Relaxed structures from a DFT study of SiH(NMe2)3 adsorbed on bare Ge(100), with buckled dimers (p(2×2))

They can include metastable forms and reference structures, such as a clean host or a free molecule. Learned potentials proposed many of the starting structures, and made any amorphous part.

A slab (C6Ge56H35N3Si), relaxed in r2SCAN+rVV10 with the first 32 atoms held:
101
Lattice="11.3135 0 0 0 11.3135 0 0 0 31" pbc="T T F"
H 3.683 0.842 5.007
H 9.322 0.855 5
H 4.815 1.974 5.007
H 10.459 1.992 5
H 0.855 3.665 5
H 6.498 3.683 5.007
H 1.992 4.802 5
H 7.63 4.815 5.007
H 3.665 6.511 5
H 9.34 6.498 5.007
H 4.802 7.649 5
H 10.472 7.63 5.007
H 0.842 9.34 5.007
H 6.511 9.322 5
H 1.974 10.472 5.007
H 7.649 10.459 5
Ge 2.828 0 5.938
Ge 8.485 0 5.938
Ge 0 2.828 5.938
Ge 5.657 2.828 5.938
Ge 2.828 5.657 5.938
Ge 8.485 5.657 5.938
Ge 0 8.485 5.938
Ge 5.657 8.485 5.938
Ge 1.414 1.414 7.353
Ge 7.071 1.414 7.353
Ge 4.243 4.243 7.353
Ge 9.899 4.243 7.353
Ge 1.414 7.071 7.353
Ge 7.071 7.071 7.353
Ge 4.243 9.899 7.353
Ge 9.899 9.899 7.353
Ge 11.303 0.017 8.762
Ge 8.519 2.805 8.763
Ge 2.781 2.871 8.766
Ge 0.017 5.624 8.759
Ge 5.639 5.673 8.761
Ge 2.875 8.448 8.754
Ge 8.454 8.516 8.755
Ge 5.655 11.312 8.761
Ge 4.209 1.431 10.099
Ge 7.09 4.252 10.095
Ge 9.891 7.071 10.066
Ge 1.446 9.887 10.07
Ge 7.051 9.914 10.237
Ge 9.93 1.431 10.259
Ge 1.392 4.243 10.289
Ge 4.24 7.038 10.267
Ge 0.09 8.399 11.398
Ge 2.803 0.015 11.493
Ge 5.657 2.838 11.461
Ge 8.528 5.638 11.482
Ge 8.465 0.03 11.666
Ge 2.787 5.679 11.747
Ge 5.631 8.512 11.694
Ge 11.282 2.845 11.786
Ge 10.02 9.811 12.824
Ge 4.183 4.089 13.045
Ge 7.14 7.061 13.036
Ge 1.538 1.402 13.099
Ge 7.079 1.568 13.061
Ge 9.822 4.362 13.119
Ge 1.311 7.131 13.105
Ge 4.054 9.842 13.069
Ge 4.933 0.672 13.828
Ge 6.333 4.907 13.845
Ge 9.28 7.82 14.042
Ge 0.667 10.582 14.061
Ge 3.278 2.375 14.648
Ge 8.062 3.309 14.607
Ge 10.964 6.008 14.642
Ge 2.406 8.798 14.651
H 7.934 10.463 14.867
H 9.384 0.598 14.96
H 6.804 9.19 15.314
H 10.682 1.679 15.461
C 7.663 9.769 15.66
C 10.087 0.814 15.763
N 8.781 8.836 15.939
N 10.996 10.975 15.976
H 7.498 7.206 16.298
H 1.34 0.896 16.404
H 0.02 8.407 16.46
H 7.369 10.325 16.555
H 9.538 1.075 16.672
Si 10.322 9.446 16.676
C 8.29 7.742 16.826
C 0.788 0.085 16.886
H 9.1 7.04 17.033
H 1.472 10.564 17.049
H 0.388 0.433 17.842
H 7.898 8.147 17.763
H 8.577 11.069 18.241
N 10.109 9.627 18.353
H 0.287 8.215 18.794
C 9.167 10.531 18.983
C 10.911 8.884 19.309
H 8.47 9.985 19.633
H 9.682 11.276 19.604
H 0.185 9.562 19.942
H 10.273 8.278 19.966

A slab (C6Ge56H35N3Si), relaxed in r2SCAN+rVV10 with the first 32 atoms held:
101
Lattice="11.3135 0 0 0 11.3135 0 0 0 31" pbc="T T F"
H 3.683 0.842 5.007
H 9.322 0.855 5
H 4.815 1.974 5.007
H 10.459 1.992 5
H 0.855 3.665 5
H 6.498 3.683 5.007
H 1.992 4.802 5
H 7.63 4.815 5.007
H 3.665 6.511 5
H 9.34 6.498 5.007
H 4.802 7.649 5
H 10.472 7.63 5.007
H 0.842 9.34 5.007
H 6.511 9.322 5
H 1.974 10.472 5.007
H 7.649 10.459 5
Ge 2.828 0 5.938
Ge 8.485 0 5.938
Ge 0 2.828 5.938
Ge 5.657 2.828 5.938
Ge 2.828 5.657 5.938
Ge 8.485 5.657 5.938
Ge 0 8.485 5.938
Ge 5.657 8.485 5.938
Ge 1.414 1.414 7.353
Ge 7.071 1.414 7.353
Ge 4.243 4.243 7.353
Ge 9.899 4.243 7.353
Ge 1.414 7.071 7.353
Ge 7.071 7.071 7.353
Ge 4.243 9.899 7.353
Ge 9.899 9.899 7.353
Ge 11.298 0.013 8.75
Ge 8.52 2.792 8.758
Ge 2.787 2.876 8.759
Ge 0.013 5.652 8.763
Ge 5.652 5.662 8.765
Ge 2.883 8.43 8.758
Ge 8.443 8.524 8.761
Ge 5.663 11.303 8.763
Ge 1.434 9.875 10.046
Ge 4.233 1.453 10.082
Ge 7.095 4.224 10.098
Ge 9.875 7.085 10.088
Ge 9.915 1.401 10.247
Ge 1.411 4.279 10.267
Ge 4.272 7.042 10.277
Ge 7.037 9.902 10.262
Ge 2.814 0.002 11.418
Ge 0.012 8.493 11.445
Ge 5.635 2.855 11.49
Ge 8.471 5.679 11.485
Ge 8.461 0.01 11.687
Ge 11.3 2.855 11.691
Ge 2.852 5.654 11.759
Ge 5.664 8.461 11.752
Ge 1.544 1.453 12.991
Ge 7.101 1.569 13.043
Ge 9.854 9.769 13.004
Ge 4.059 9.884 13.01
Ge 4.269 4.101 13.113
Ge 9.741 4.212 13.053
Ge 7.222 7.04 13.099
Ge 1.448 7.247 13.053
Ge 4.954 0.697 13.791
Ge 10.623 6.354 13.814
Ge 0.649 10.663 13.792
Ge 6.325 4.999 14.215
Ge 3.242 2.331 14.603
Ge 8.97 8.067 14.604
Ge 2.338 9.009 14.632
Ge 8.112 3.184 14.668
H 4.671 7.321 14.821
H 5.841 9.391 15.287
H 2.858 5.143 15.54
H 1.49 6.072 16.144
N 5.891 5.513 16.242
Si 4.777 7.006 16.26
H 4.438 3.959 16.408
C 2.429 5.587 16.443
C 5.967 9.5 16.365
H 7.633 6.72 16.483
H 7.027 9.71 16.553
H 7.877 4.972 16.719
H 5.375 10.368 16.691
H 6.089 3.505 16.848
C 5.343 4.301 16.903
C 7.197 5.81 16.892
N 3.328 6.56 17.037
H 2.189 4.77 17.134
N 5.55 8.291 17.051
H 1.746 7.824 17.607
H 5.118 4.516 17.951
H 7.057 5.931 17.969
C 2.659 7.384 18.028
H 3.298 8.203 18.351
C 5.857 8.309 18.467
H 6.94 8.368 18.635
H 2.38 6.787 18.905
H 5.482 7.41 18.961
H 5.396 9.175 18.959

A slab (C6Ge56H35N3Si), relaxed in r2SCAN+rVV10 with the first 32 atoms held:
101
Lattice="11.3135 0 0 0 11.3135 0 0 0 31" pbc="T T F"
H 3.683 0.842 5.007
H 9.322 0.855 5
H 4.815 1.974 5.007
H 10.459 1.992 5
H 0.855 3.665 5
H 6.498 3.683 5.007
H 1.992 4.802 5
H 7.63 4.815 5.007
H 3.665 6.511 5
H 9.34 6.498 5.007
H 4.802 7.649 5
H 10.472 7.63 5.007
H 0.842 9.34 5.007
H 6.511 9.322 5
H 1.974 10.472 5.007
H 7.649 10.459 5
Ge 2.828 0 5.938
Ge 8.485 0 5.938
Ge 0 2.828 5.938
Ge 5.657 2.828 5.938
Ge 2.828 5.657 5.938
Ge 8.485 5.657 5.938
Ge 0 8.485 5.938
Ge 5.657 8.485 5.938
Ge 1.414 1.414 7.353
Ge 7.071 1.414 7.353
Ge 4.243 4.243 7.353
Ge 9.899 4.243 7.353
Ge 1.414 7.071 7.353
Ge 7.071 7.071 7.353
Ge 4.243 9.899 7.353
Ge 9.899 9.899 7.353
Ge 11.306 0.011 8.757
Ge 8.53 2.784 8.761
Ge 2.782 2.875 8.761
Ge 0.006 5.651 8.762
Ge 5.646 5.664 8.757
Ge 2.873 8.44 8.761
Ge 8.442 8.528 8.761
Ge 5.665 11.306 8.761
Ge 4.219 1.438 10.08
Ge 7.09 4.223 10.077
Ge 9.876 7.094 10.087
Ge 1.434 9.881 10.076
Ge 9.926 1.393 10.262
Ge 1.391 4.266 10.265
Ge 4.266 7.046 10.262
Ge 7.05 9.922 10.262
Ge 5.661 2.825 11.466
Ge 8.488 5.639 11.462
Ge 0.018 8.483 11.459
Ge 2.833 11.309 11.465
Ge 0.001 2.829 11.726
Ge 2.829 5.658 11.724
Ge 5.667 8.473 11.718
Ge 8.499 11.305 11.717
Ge 9.736 4.224 13.037
Ge 1.435 7.237 13.034
Ge 1.573 1.442 13.059
Ge 7.121 1.565 13.053
Ge 4.218 4.089 13.058
Ge 7.243 7.101 13.058
Ge 9.875 9.732 13.054
Ge 4.095 9.854 13.053
Ge 4.989 0.673 13.818
Ge 6.354 4.97 13.828
Ge 0.694 10.618 13.828
Ge 10.687 6.287 13.984
Ge 3.31 2.353 14.648
Ge 8.039 3.288 14.654
Ge 8.935 8.044 14.684
Ge 2.373 8.931 14.654
H 0.336 3.353 15.439
H 2.306 5.484 15.513
H 0.005 5.659 15.545
H 10.461 2.226 16.101
C 11.281 2.905 16.366
H 3.375 6.559 16.416
C 2.687 5.71 16.512
H 0.786 2.313 16.795
H 3.255 4.836 16.858
Si 11.312 5.547 17.114
N 10.814 3.929 17.283
N 1.599 6.041 17.416
H 8.2 7.001 17.488
H 8.582 5.281 17.637
H 9.86 8.633 17.626
N 10.219 6.579 17.889
H 0.237 8.207 17.923
C 8.805 6.27 18.036
C 10.523 7.969 18.193
H 9.362 2.801 18.304
C 10.274 3.376 18.511
H 2.673 7.29 18.725
C 2.065 6.378 18.751
H 10.995 2.702 18.991
H 8.505 6.3 19.091
H 10.027 4.167 19.218
H 2.683 5.574 19.172
H 10.381 8.176 19.261
H 1.224 6.547 19.424

The free adsorbate (C6H19N3Si), relaxed in r2SCAN+rVV10:
29
C6H19N3Si
Si 0.462 -0.473 -0.199
H 1.575 -1.403 -0.536
C -0.764 0.043 2.236
N 0.282 -0.638 1.503
C 1.363 -1.085 2.354
H -1.214 -0.62 2.987
H -1.555 0.365 1.557
H -0.386 0.929 2.766
H 2.127 -1.591 1.763
H 0.997 -1.792 3.11
H 1.842 -0.253 2.89
C 0.124 2.21 -0.809
N 0.962 1.031 -0.865
C 2.347 1.338 -1.147
H -0.909 1.932 -0.592
H 0.135 2.746 -1.767
H 0.458 2.916 -0.035
H 2.446 1.836 -2.12
H 2.94 0.423 -1.177
H 2.786 2.005 -0.391
C -1.467 -0.397 -2.205
N -1.089 -0.787 -0.861
C -1.999 -1.767 -0.302
H -0.742 0.304 -2.615
H -2.454 0.083 -2.21
H -1.523 -1.266 -2.875
H -2.063 -2.663 -0.935
H -1.667 -2.072 0.689
H -3.013 -1.355 -0.216
